Relaxed structures from a DFT study of the D023 Al3Zr(114) / 2.6 O atoms per nm² / D023 Al3Zr(114) junction

They can include metastable forms and reference structures, such as a clean host or a free molecule. Learned potentials proposed many of the starting structures, and made any amorphous part.

The stack (Al120O3Zr40), relaxed in r2SCAN under constraints:
163
Lattice="10.6865 0 0 2.9968 10.9143 0 0 0 35" pbc="T T F"
Zr 3.944 4.786 6.5
Zr 5.442 10.243 6.5
Al 5.217 0.035 6.559
Zr 7.989 0.741 6.619
Al 10.935 1.399 6.559
Al 3.1 2.083 6.564
Al 5.966 2.763 6.559
Al 8.832 3.443 6.555
Al 11.684 4.128 6.559
Al 6.716 5.492 6.559
Zr 9.487 6.198 6.619
Al 12.433 6.856 6.559
Al 4.599 7.54 6.564
Al 7.465 8.22 6.559
Al 10.331 8.901 6.555
Al 13.183 9.585 6.559
Al 9.581 0.303 8.919
Al 1.747 0.987 8.924
Zr 4.693 1.646 8.865
Al 7.465 2.352 8.924
Al 2.496 3.716 8.924
Al 5.348 4.4 8.929
Al 8.214 5.08 8.924
Al 11.08 5.761 8.919
Al 3.245 6.445 8.924
Zr 6.191 7.103 8.865
Al 8.963 7.809 8.924
Al 3.994 9.173 8.924
Al 6.846 9.857 8.929
Al 9.712 10.538 8.924
Zr 10.237 3.058 8.983
Zr 11.735 8.515 8.983
Zr 6.957 3.955 11.235
Zr 8.458 9.415 11.23
Al 3.262 0.579 11.278
Al 6.094 1.263 11.294
Al 8.986 1.942 11.288
Al 1.163 2.619 11.267
Al 4.005 3.298 11.281
Al 9.728 4.658 11.285
Al 4.761 6.029 11.285
Al 7.592 6.713 11.286
Al 10.483 7.399 11.284
Al 2.669 8.073 11.255
Al 5.505 8.753 11.268
Al 11.231 10.123 11.276
Zr 1.804 5.373 11.383
Zr 3.315 10.834 11.36
Al 4.76 0.161 13.643
Zr 7.712 0.827 13.575
Zr 9.195 6.254 13.555
Al 6.994 8.333 13.618
Al 12.759 9.729 13.606
Al 10.49 1.534 13.661
Zr 2.564 2.226 13.73
Al 5.503 2.886 13.659
Al 8.355 3.575 13.679
Al 11.228 4.245 13.665
Al 3.413 4.92 13.663
Al 6.254 5.603 13.663
Al 11.972 6.974 13.683
Zr 4.053 7.672 13.718
Al 9.838 9.025 13.666
Al 4.937 10.375 13.651
Al 8.422 7.896 15.935
Zr 11.538 8.72 15.914
Al 9.17 0.515 15.963
Al 4.172 1.757 16.029
Al 7.01 2.491 16.029
Zr 9.979 3.155 15.983
Al 7.75 5.177 16.047
Al 3.63 9.29 15.984
Al 9.263 10.74 15.983
Al 1.315 1.088 16.061
Al 2.052 3.8 16.055
Zr 4.788 4.513 16.122
Al 10.658 5.9 16.058
Al 2.778 6.551 16.08
Al 5.639 7.204 16.055
Zr 6.359 9.949 16.11
O 9.998 7.488 16.812
O 11.926 9.271 18.051
Zr 2.981 10.815 18.35
Al 2.779 0.622 18.44
Al 8.53 2.018 18.421
Al 11.361 2.643 18.444
Al 3.542 3.328 18.449
Al 6.402 4.02 18.449
Zr 1.571 5.277 18.442
Al 4.998 8.794 18.425
Zr 5.538 1.399 18.495
Al 9.225 4.662 18.462
Al 4.308 6.013 18.493
Zr 6.962 6.72 18.535
Al 2.294 7.931 18.497
Al 7.817 9.512 18.506
Al 10.617 10.384 18.492
Al 10.008 7.196 18.628
O 9.54 8.95 18.834
Al 4.304 0.191 20.832
Al 7.167 0.875 20.839
Al 9.998 1.54 20.834
Zr 2.275 2.194 20.772
Zr 3.816 7.661 20.808
Al 6.552 8.383 20.834
Al 4.422 10.421 20.833
Al 5.042 2.917 20.852
Zr 7.813 3.61 20.914
Al 10.763 4.26 20.855
Al 2.912 4.96 20.89
Al 5.8 5.633 20.868
Al 8.623 6.315 20.855
Al 11.554 7.001 20.898
Zr 9.344 9.07 21.026
Al 12.296 9.738 21.005
Zr 6.041 9.978 23.141
Al 0.836 1.135 23.236
Al 6.544 2.499 23.232
Al 9.442 3.172 23.215
Al 1.578 3.853 23.243
Zr 4.537 4.519 23.151
Al 7.301 5.22 23.24
Zr 8.568 0.485 23.31
Al 3.676 1.823 23.257
Zr 10.07 5.929 23.3
Al 2.34 6.595 23.256
Al 5.187 7.275 23.266
Al 8.036 7.944 23.258
Al 10.933 8.632 23.287
Al 3.096 9.319 23.268
Al 8.789 10.713 23.252
Zr 5.296 1.375 25.545
Zr 6.794 6.832 25.545
Al 10.184 0.032 25.6
Al 2.35 0.716 25.605
Al 8.068 2.081 25.605
Al 3.099 3.445 25.605
Al 5.951 4.129 25.609
Al 8.817 4.809 25.605
Al 11.683 5.489 25.6
Al 3.848 6.174 25.605
Al 9.566 7.538 25.605
Al 4.597 8.902 25.605
Al 7.449 9.586 25.609
Al 10.315 10.266 25.605
Zr 10.84 2.787 25.664
Zr 12.338 8.244 25.664
Zr 7.543 3.692 27.91
Zr 9.042 9.149 27.91
Al 3.848 0.305 27.969
Al 6.7 0.989 27.974
Al 9.566 1.669 27.969
Al 1.745 2.349 27.965
Al 4.597 3.034 27.969
Al 10.315 4.398 27.969
Zr 2.401 5.104 28.029
Al 5.347 5.762 27.969
Al 8.199 6.446 27.974
Al 11.065 7.126 27.969
Al 3.244 7.807 27.965
Al 6.096 8.491 27.969
Al 11.814 9.855 27.969
Zr 3.899 10.561 28.029

The stack (Al120O3Zr40), relaxed in r2SCAN under constraints:
163
Lattice="10.6865 0 0 2.9968 10.9143 0 0 0 35" pbc="T T F"
Zr 3.944 4.786 6.5
Zr 5.442 10.243 6.5
Al 5.217 0.035 6.559
Zr 7.989 0.741 6.619
Al 10.935 1.399 6.559
Al 3.1 2.083 6.564
Al 5.966 2.763 6.559
Al 8.832 3.443 6.555
Al 11.684 4.128 6.559
Al 6.716 5.492 6.559
Zr 9.487 6.198 6.619
Al 12.433 6.856 6.559
Al 4.599 7.54 6.564
Al 7.465 8.22 6.559
Al 10.331 8.901 6.555
Al 13.183 9.585 6.559
Al 9.581 0.303 8.919
Al 1.747 0.987 8.924
Zr 4.693 1.646 8.865
Al 7.465 2.352 8.924
Al 2.496 3.716 8.924
Al 5.348 4.4 8.929
Al 8.214 5.08 8.924
Al 11.08 5.761 8.919
Al 3.245 6.445 8.924
Zr 6.191 7.103 8.865
Al 8.963 7.809 8.924
Al 3.994 9.173 8.924
Al 6.846 9.857 8.929
Al 9.712 10.538 8.924
Zr 10.237 3.058 8.983
Zr 11.735 8.515 8.983
Zr 6.967 3.942 11.213
Al 7.609 6.702 11.244
Al 5.476 8.767 11.24
Al 3.265 0.589 11.288
Al 6.095 1.261 11.317
Al 8.992 1.933 11.296
Al 1.181 2.613 11.267
Al 4.013 3.3 11.291
Al 9.743 4.634 11.269
Al 4.745 6.032 11.253
Al 10.497 7.401 11.271
Al 2.644 8.081 11.258
Zr 8.453 9.411 11.268
Al 11.229 10.126 11.297
Zr 1.804 5.375 11.39
Zr 3.309 10.835 11.382
Al 6.212 5.587 13.506
Zr 9.214 6.253 13.499
Al 6.935 8.348 13.516
Zr 7.745 0.844 13.624
Al 4.787 0.22 13.665
Al 10.505 1.527 13.685
Al 5.539 2.9 13.692
Al 8.371 3.565 13.692
Al 11.24 4.259 13.701
Al 3.422 4.934 13.695
Al 11.981 6.982 13.705
Zr 4.005 7.69 13.694
Al 9.946 9.047 13.689
Al 12.746 9.736 13.675
Al 4.955 10.39 13.653
Zr 2.578 2.252 13.762
O 7.177 8.258 15.335
O 8.988 6.422 15.671
Zr 10.02 3.075 16.034
Al 7.915 5 16.027
Al 5.619 7.417 15.965
Zr 11.59 8.646 16.035
Al 3.605 9.345 16.042
Al 9.154 0.447 16.092
Al 1.324 1.139 16.09
Al 4.182 1.852 16.106
Al 7.035 2.459 16.111
Al 2.088 3.844 16.093
Al 10.719 5.879 16.054
Al 2.871 6.583 16.106
Al 9.345 10.757 16.089
Zr 4.868 4.557 16.165
Al 8.754 8.131 16.241
Zr 6.366 10.134 16.16
O 6.599 6.072 16.535
Zr 1.555 5.434 18.42
Al 5.096 8.844 18.445
Zr 3.086 10.881 18.404
Al 2.835 0.695 18.506
Al 8.561 2.017 18.494
Al 11.386 2.736 18.504
Al 3.582 3.414 18.479
Al 9.3 4.735 18.51
Al 4.283 6.128 18.542
Al 10.073 7.492 18.545
Al 12.914 8.187 18.503
Al 7.93 9.519 18.498
Al 10.81 10.226 18.489
Zr 5.604 1.37 18.553
Al 6.401 4.034 18.577
Zr 7.095 6.788 18.619
Al 7.217 0.93 20.848
Zr 2.322 2.285 20.801
Zr 3.823 7.75 20.811
Al 4.343 0.264 20.863
Al 10.067 1.617 20.867
Al 5.09 2.983 20.863
Zr 7.87 3.679 20.943
Al 10.814 4.351 20.867
Al 2.96 5.048 20.869
Al 5.838 5.715 20.888
Al 8.709 6.394 20.884
Al 11.568 7.083 20.874
Al 6.586 8.462 20.863
Zr 9.362 9.152 20.93
Al 12.314 9.81 20.864
Al 4.462 10.506 20.87
Zr 6.078 10.056 23.148
Al 0.882 1.214 23.243
Al 6.59 2.569 23.232
Al 9.482 3.247 23.226
Al 1.628 3.937 23.243
Zr 4.577 4.597 23.157
Al 7.344 5.302 23.243
Al 2.378 6.671 23.247
Al 8.09 8.028 23.235
Al 10.979 8.708 23.224
Al 3.122 9.394 23.24
Al 8.844 10.765 23.232
Zr 8.615 0.552 23.287
Al 3.727 1.896 23.257
Zr 10.115 6.009 23.292
Al 5.221 7.355 23.265
Zr 5.338 1.453 25.537
Zr 6.836 6.911 25.537
Al 10.226 0.111 25.592
Al 2.392 0.795 25.596
Al 8.11 2.159 25.596
Al 3.141 3.524 25.596
Al 5.993 4.208 25.601
Al 8.859 4.888 25.596
Al 11.725 5.568 25.592
Al 3.89 6.252 25.596
Al 9.608 7.617 25.596
Al 4.64 8.981 25.596
Al 7.492 9.665 25.601
Al 10.357 10.345 25.596
Zr 10.882 2.865 25.656
Zr 12.38 8.323 25.656
Zr 7.586 3.771 27.902
Zr 9.084 9.228 27.902
Al 3.89 0.384 27.961
Al 6.742 1.068 27.966
Al 9.608 1.748 27.961
Al 1.788 2.428 27.956
Al 4.64 3.112 27.961
Al 10.357 4.477 27.961
Zr 2.443 5.183 28.02
Al 5.389 5.841 27.961
Al 8.241 6.525 27.966
Al 11.107 7.205 27.961
Al 3.286 7.885 27.956
Al 6.138 8.569 27.961
Al 11.856 9.934 27.961
Zr 3.941 10.64 28.02

The stack (Al120O3Zr40), relaxed in r2SCAN under constraints:
163
Lattice="10.6865 0 0 2.9968 10.9143 0 0 0 35" pbc="T T F"
Zr 3.944 4.786 6.5
Zr 5.442 10.243 6.5
Al 5.217 0.035 6.559
Zr 7.989 0.741 6.619
Al 10.935 1.399 6.559
Al 3.1 2.083 6.564
Al 5.966 2.763 6.559
Al 8.832 3.443 6.555
Al 11.684 4.128 6.559
Al 6.716 5.492 6.559
Zr 9.487 6.198 6.619
Al 12.433 6.856 6.559
Al 4.599 7.54 6.564
Al 7.465 8.22 6.559
Al 10.331 8.901 6.555
Al 13.183 9.585 6.559
Al 9.581 0.303 8.919
Al 1.747 0.987 8.924
Zr 4.693 1.646 8.865
Al 7.465 2.352 8.924
Al 2.496 3.716 8.924
Al 5.348 4.4 8.929
Al 8.214 5.08 8.924
Al 11.08 5.761 8.919
Al 3.245 6.445 8.924
Zr 6.191 7.103 8.865
Al 8.963 7.809 8.924
Al 3.994 9.173 8.924
Al 6.846 9.857 8.929
Al 9.712 10.538 8.924
Zr 10.237 3.058 8.983
Zr 11.735 8.515 8.983
Zr 6.956 3.954 11.243
Zr 8.453 9.419 11.222
Al 3.258 0.582 11.284
Al 6.094 1.264 11.304
Al 8.981 1.94 11.296
Al 1.164 2.619 11.271
Al 4.007 3.301 11.29
Al 9.728 4.654 11.283
Al 4.761 6.027 11.293
Al 7.593 6.711 11.274
Al 10.479 7.395 11.275
Al 2.672 8.072 11.263
Al 5.492 8.76 11.263
Al 11.228 10.127 11.281
Zr 1.807 5.371 11.383
Zr 3.308 10.836 11.367
Zr 9.184 6.249 13.527
Zr 7.713 0.818 13.606
Al 6.963 8.345 13.575
Al 9.848 9.023 13.624
Al 12.757 9.733 13.632
Al 4.758 0.165 13.657
Al 10.488 1.532 13.674
Zr 2.564 2.233 13.742
Al 5.508 2.887 13.675
Al 8.357 3.566 13.691
Al 11.228 4.243 13.668
Al 3.42 4.928 13.676
Al 6.253 5.609 13.682
Al 11.971 6.969 13.67
Al 4.919 10.389 13.653
Zr 4.049 7.686 13.758
Al 8.374 7.955 15.807
Zr 11.473 8.68 15.897
Al 4.194 1.775 16.044
Zr 9.982 3.135 16.003
Al 10.697 5.828 16.037
Al 9.248 10.72 16.012
Al 9.163 0.476 16.063
Al 1.309 1.105 16.053
Al 7.028 2.482 16.059
Al 2.073 3.798 16.079
Zr 4.806 4.532 16.145
Al 7.752 5.166 16.07
Al 2.77 6.557 16.095
Al 5.664 7.223 16.098
Al 3.561 9.29 16.079
Zr 6.308 9.984 16.104
O 9.874 7.36 16.652
O 11.283 8.778 18.102
Zr 0.117 0.009 18.404
Al 2.804 0.715 18.435
Al 2.283 8.118 18.448
Al 7.784 9.68 18.449
Zr 5.603 1.396 18.517
Al 8.578 2.121 18.451
Al 11.395 2.704 18.471
Al 3.593 3.38 18.486
Al 6.425 4.077 18.475
Al 9.281 4.729 18.508
Zr 1.612 5.313 18.452
Al 4.331 6.097 18.486
Al 10.24 7.3 18.467
Al 5.092 8.861 18.496
Al 10.857 10.497 18.468
Zr 7.091 6.82 18.586
O 8.838 8.318 18.807
Al 4.303 0.2 20.845
Zr 2.305 2.228 20.802
Zr 3.783 7.693 20.802
Al 7.158 0.871 20.866
Al 10.035 1.571 20.87
Al 5.064 2.937 20.868
Zr 7.828 3.617 20.936
Al 10.796 4.272 20.889
Al 2.938 4.989 20.899
Al 5.804 5.659 20.865
Al 8.641 6.292 20.945
Al 11.535 7.013 20.909
Al 6.502 8.405 20.919
Zr 9.304 9.062 20.942
Al 12.284 9.769 20.897
Al 4.432 10.454 20.886
Al 6.554 2.517 23.247
Al 9.447 3.187 23.237
Zr 4.545 4.543 23.167
Al 10.928 8.654 23.249
Zr 6.037 10.009 23.18
Al 8.8 10.72 23.242
Zr 8.575 0.499 23.308
Al 0.844 1.161 23.262
Al 3.691 1.847 23.272
Al 1.592 3.875 23.264
Al 7.306 5.247 23.25
Zr 10.081 5.941 23.329
Al 2.341 6.619 23.266
Al 5.178 7.305 23.272
Al 8.053 7.979 23.262
Al 3.083 9.345 23.259
Al 10.184 0.057 25.613
Al 2.349 0.741 25.618
Zr 5.295 1.399 25.558
Al 8.067 2.105 25.618
Al 3.099 3.47 25.618
Al 5.951 4.154 25.623
Al 8.817 4.834 25.618
Al 11.682 5.514 25.613
Al 3.848 6.198 25.618
Zr 6.794 6.857 25.558
Al 9.566 7.563 25.618
Al 4.597 8.927 25.618
Al 7.449 9.611 25.623
Al 10.315 10.291 25.618
Zr 10.839 2.811 25.677
Zr 12.338 8.269 25.677
Zr 7.543 3.717 27.923
Zr 9.042 9.174 27.923
Al 3.848 0.33 27.983
Al 6.7 1.014 27.987
Al 9.566 1.694 27.983
Al 1.745 2.374 27.978
Al 4.597 3.058 27.983
Al 10.315 4.423 27.983
Zr 2.4 5.129 28.042
Al 5.346 5.787 27.983
Al 8.198 6.471 27.987
Al 11.064 7.151 27.983
Al 3.244 7.831 27.978
Al 6.096 8.515 27.983
Al 11.813 9.88 27.983
Zr 3.899 10.586 28.042

The stack (Al120O3Zr40), relaxed in r2SCAN under constraints:
163
Lattice="10.6865 0 0 2.9968 10.9143 0 0 0 35" pbc="T T F"
Zr 3.944 4.786 6.5
Zr 5.442 10.243 6.5
Al 5.217 0.035 6.559
Zr 7.989 0.741 6.619
Al 10.935 1.399 6.559
Al 3.1 2.083 6.564
Al 5.966 2.763 6.559
Al 8.832 3.443 6.555
Al 11.684 4.128 6.559
Al 6.716 5.492 6.559
Zr 9.487 6.198 6.619
Al 12.433 6.856 6.559
Al 4.599 7.54 6.564
Al 7.465 8.22 6.559
Al 10.331 8.901 6.555
Al 13.183 9.585 6.559
Al 9.581 0.303 8.919
Al 1.747 0.987 8.924
Zr 4.693 1.646 8.865
Al 7.465 2.352 8.924
Al 2.496 3.716 8.924
Al 5.348 4.4 8.929
Al 8.214 5.08 8.924
Al 11.08 5.761 8.919
Al 3.245 6.445 8.924
Zr 6.191 7.103 8.865
Al 8.963 7.809 8.924
Al 3.994 9.173 8.924
Al 6.846 9.857 8.929
Al 9.712 10.538 8.924
Zr 10.237 3.058 8.983
Zr 11.735 8.515 8.983
Zr 6.962 3.951 11.233
Al 5.462 8.769 11.236
Zr 8.448 9.416 11.247
Al 3.254 0.59 11.281
Al 6.084 1.267 11.31
Al 8.982 1.94 11.296
Al 1.167 2.616 11.268
Al 4.009 3.302 11.285
Al 9.738 4.65 11.291
Al 4.757 6.031 11.278
Al 7.627 6.698 11.281
Al 10.492 7.393 11.287
Al 2.641 8.077 11.263
Al 11.223 10.126 11.284
Zr 1.811 5.368 11.382
Zr 3.299 10.837 11.374
Al 6.937 8.348 13.475
Zr 7.718 0.841 13.601
Al 6.265 5.588 13.616
Zr 9.245 6.227 13.582
Al 9.949 9.031 13.619
Al 4.923 10.388 13.646
Al 4.764 0.221 13.656
Al 10.479 1.526 13.686
Zr 2.559 2.245 13.745
Al 5.515 2.9 13.677
Al 8.367 3.555 13.687
Al 11.241 4.242 13.682
Al 3.426 4.932 13.682
Al 11.991 6.968 13.675
Zr 4.013 7.689 13.707
Al 12.72 9.73 13.654
O 7.207 8.293 15.283
Al 5.781 7.186 15.874
Al 8.815 7.882 15.936
Zr 9.97 3.123 16.012
Al 7.777 5.123 16.043
Al 10.681 5.853 16.038
Zr 11.514 8.611 15.984
Al 3.502 9.38 15.984
Al 9.117 0.457 16.061
Al 1.279 1.155 16.068
Al 4.164 1.829 16.079
Al 7.019 2.476 16.069
Al 2.057 3.85 16.078
Al 2.829 6.58 16.086
Zr 6.278 10.104 16.103
Al 9.329 10.738 16.061
Zr 4.824 4.555 16.156
O 5.953 8.237 17.339
O 8.485 8.01 17.702
Zr 1.507 5.445 18.411
Zr 3.039 10.909 18.386
Al 2.8 0.691 18.481
Zr 5.578 1.375 18.53
Al 8.522 2.039 18.461
Al 11.359 2.744 18.482
Al 3.531 3.389 18.465
Al 6.394 4.02 18.479
Al 9.263 4.746 18.49
Al 12.904 8.195 18.456
Al 10.799 10.242 18.477
Al 4.238 6.031 18.551
Zr 6.999 6.703 18.589
Al 10.086 7.528 18.577
Al 4.995 8.961 18.643
Al 7.976 9.578 18.56
Al 7.189 0.949 20.84
Zr 2.286 2.275 20.797
Al 5.051 2.994 20.847
Al 8.696 6.409 20.845
Zr 3.784 7.724 20.808
Al 6.575 8.449 20.845
Al 4.315 0.272 20.871
Al 10.024 1.635 20.855
Zr 7.826 3.693 20.915
Al 10.777 4.349 20.864
Al 2.911 5.027 20.878
Al 5.794 5.7 20.914
Al 11.537 7.086 20.893
Al 12.272 9.812 20.856
Al 4.381 10.52 20.912
Zr 9.362 9.183 20.994
Zr 6.051 10.056 23.149
Al 6.556 2.579 23.233
Al 9.44 3.257 23.228
Al 1.588 3.938 23.246
Zr 4.539 4.598 23.168
Al 7.309 5.305 23.244
Al 8.053 8.027 23.243
Al 10.951 8.714 23.245
Zr 8.583 0.564 23.291
Al 0.847 1.225 23.252
Al 3.694 1.899 23.259
Zr 10.078 6.014 23.295
Al 2.347 6.668 23.255
Al 5.195 7.352 23.265
Al 3.09 9.398 23.254
Al 8.811 10.779 23.254
Zr 5.303 1.464 25.547
Zr 6.801 6.922 25.547
Al 10.191 0.122 25.602
Al 2.357 0.806 25.607
Al 8.075 2.17 25.607
Al 3.106 3.535 25.607
Al 5.958 4.219 25.611
Al 8.824 4.899 25.607
Al 11.69 5.579 25.602
Al 3.855 6.263 25.607
Al 9.573 7.628 25.607
Al 4.604 8.992 25.607
Al 7.456 9.676 25.611
Al 10.322 10.356 25.607
Zr 10.846 2.876 25.666
Zr 12.345 8.334 25.666
Zr 7.55 3.782 27.912
Zr 9.049 9.239 27.912
Al 3.855 0.395 27.971
Al 6.707 1.079 27.976
Al 9.573 1.759 27.971
Al 1.752 2.439 27.967
Al 4.604 3.123 27.971
Al 10.322 4.488 27.971
Zr 2.408 5.194 28.031
Al 5.354 5.852 27.971
Al 8.206 6.536 27.976
Al 11.071 7.216 27.971
Al 3.251 7.896 27.967
Al 6.103 8.58 27.971
Al 11.821 9.945 27.971
Zr 3.906 10.651 28.031

The stack (Al120O3Zr40), relaxed in r2SCAN under constraints:
163
Lattice="10.6865 0 0 2.9968 10.9143 0 0 0 35" pbc="T T F"
Zr 3.944 4.786 6.5
Zr 5.442 10.243 6.5
Al 5.217 0.035 6.559
Zr 7.989 0.741 6.619
Al 10.935 1.399 6.559
Al 3.1 2.083 6.564
Al 5.966 2.763 6.559
Al 8.832 3.443 6.555
Al 11.684 4.128 6.559
Al 6.716 5.492 6.559
Zr 9.487 6.198 6.619
Al 12.433 6.856 6.559
Al 4.599 7.54 6.564
Al 7.465 8.22 6.559
Al 10.331 8.901 6.555
Al 13.183 9.585 6.559
Al 9.581 0.303 8.919
Al 1.747 0.987 8.924
Zr 4.693 1.646 8.865
Al 7.465 2.352 8.924
Al 2.496 3.716 8.924
Al 5.348 4.4 8.929
Al 8.214 5.08 8.924
Al 11.08 5.761 8.919
Al 3.245 6.445 8.924
Zr 6.191 7.103 8.865
Al 8.963 7.809 8.924
Al 3.994 9.173 8.924
Al 6.846 9.857 8.929
Al 9.712 10.538 8.924
Zr 10.237 3.058 8.983
Zr 11.735 8.515 8.983
Al 1.215 2.588 11.231
Zr 6.956 3.95 11.229
Zr 8.462 9.412 11.234
Al 3.272 0.563 11.284
Al 6.094 1.253 11.297
Al 8.986 1.916 11.282
Al 4.023 3.298 11.292
Al 9.736 4.638 11.285
Al 4.756 6.033 11.282
Al 7.594 6.713 11.267
Al 10.493 7.405 11.261
Al 2.68 8.081 11.258
Al 5.505 8.758 11.277
Al 11.244 10.093 11.288
Zr 1.81 5.383 11.37
Zr 3.313 10.834 11.38
Al 11.311 4.122 13.522
Zr 9.213 6.308 13.525
Zr 7.705 0.734 13.571
Al 8.333 3.464 13.625
Al 6.194 5.625 13.611
Al 12.008 7.073 13.623
Al 6.988 8.355 13.632
Al 4.776 0.15 13.666
Al 10.484 1.517 13.69
Al 5.503 2.86 13.664
Al 3.401 4.925 13.668
Zr 4.051 7.692 13.736
Al 9.866 9.01 13.702
Al 12.774 9.724 13.681
Al 4.943 10.371 13.67
Zr 2.59 2.201 13.758
O 10.384 4.869 14.828
O 8.163 3.742 15.455
O 8.741 6.39 15.666
Al 7.009 2.375 16.034
Zr 11.536 8.626 16.009
Al 9.141 0.433 16.066
Al 1.356 1.034 16.062
Al 4.207 1.771 16.07
Zr 10.115 3.063 16.119
Al 2.166 3.744 16.139
Zr 4.801 4.548 16.13
Al 2.783 6.546 16.053
Al 5.591 7.274 16.113
Al 3.584 9.284 16.073
Zr 6.36 9.976 16.131
Al 9.319 10.675 16.055
Al 7.515 5.229 16.236
Al 10.521 6.013 16.22
Al 8.554 8.126 16.15
Zr 1.566 5.417 18.391
Zr 3.075 10.888 18.397
Al 2.852 0.68 18.463
Zr 5.629 1.386 18.509
Al 8.579 2.031 18.471
Al 0.757 2.71 18.532
Al 3.609 3.409 18.486
Al 6.413 4.094 18.508
Al 9.314 4.778 18.54
Al 4.314 6.143 18.471
Al 10.052 7.552 18.514
Al 12.903 8.183 18.465
Al 5.076 8.877 18.471
Al 7.921 9.562 18.495
Al 10.81 10.236 18.461
Zr 7.077 6.859 18.586
Al 4.351 0.27 20.834
Al 7.228 0.943 20.813
Al 10.071 1.624 20.848
Zr 2.338 2.283 20.793
Al 5.099 2.986 20.837
Al 2.967 5.045 20.847
Al 5.833 5.722 20.846
Al 8.715 6.404 20.846
Al 11.564 7.087 20.841
Zr 3.818 7.747 20.775
Al 6.585 8.461 20.846
Al 12.316 9.814 20.837
Zr 7.864 3.696 20.915
Al 10.823 4.355 20.852
Zr 9.365 9.165 20.905
Al 4.463 10.503 20.853
Zr 4.584 4.601 23.125
Zr 6.081 10.059 23.127
Al 0.885 1.22 23.221
Al 3.735 1.899 23.235
Al 6.598 2.577 23.209
Al 9.481 3.255 23.2
Al 1.631 3.941 23.223
Al 7.347 5.314 23.211
Al 2.38 6.677 23.218
Al 5.223 7.36 23.236
Al 8.094 8.037 23.211
Al 10.981 8.714 23.196
Al 3.126 9.397 23.217
Al 8.845 10.773 23.205
Zr 8.617 0.558 23.26
Zr 10.118 6.017 23.264
Zr 5.342 1.458 25.511
Zr 6.84 6.915 25.511
Al 10.23 0.115 25.565
Al 2.396 0.799 25.57
Al 8.113 2.164 25.57
Zr 10.885 2.87 25.629
Al 3.145 3.528 25.57
Al 5.997 4.212 25.575
Al 8.863 4.892 25.57
Al 11.728 5.572 25.565
Al 3.894 6.256 25.57
Al 9.612 7.621 25.57
Zr 12.384 8.327 25.629
Al 4.643 8.985 25.57
Al 7.495 9.669 25.575
Al 10.361 10.349 25.57
Al 3.894 0.388 27.935
Al 6.746 1.072 27.94
Al 9.612 1.752 27.935
Al 1.791 2.432 27.93
Al 4.643 3.116 27.935
Zr 7.589 3.775 27.875
Al 10.361 4.481 27.935
Al 5.392 5.845 27.935
Al 8.244 6.529 27.94
Al 11.11 7.209 27.935
Al 3.29 7.89 27.93
Al 6.142 8.574 27.935
Zr 9.088 9.232 27.875
Al 11.859 9.938 27.935
Zr 2.446 5.187 27.994
Zr 3.945 10.644 27.994
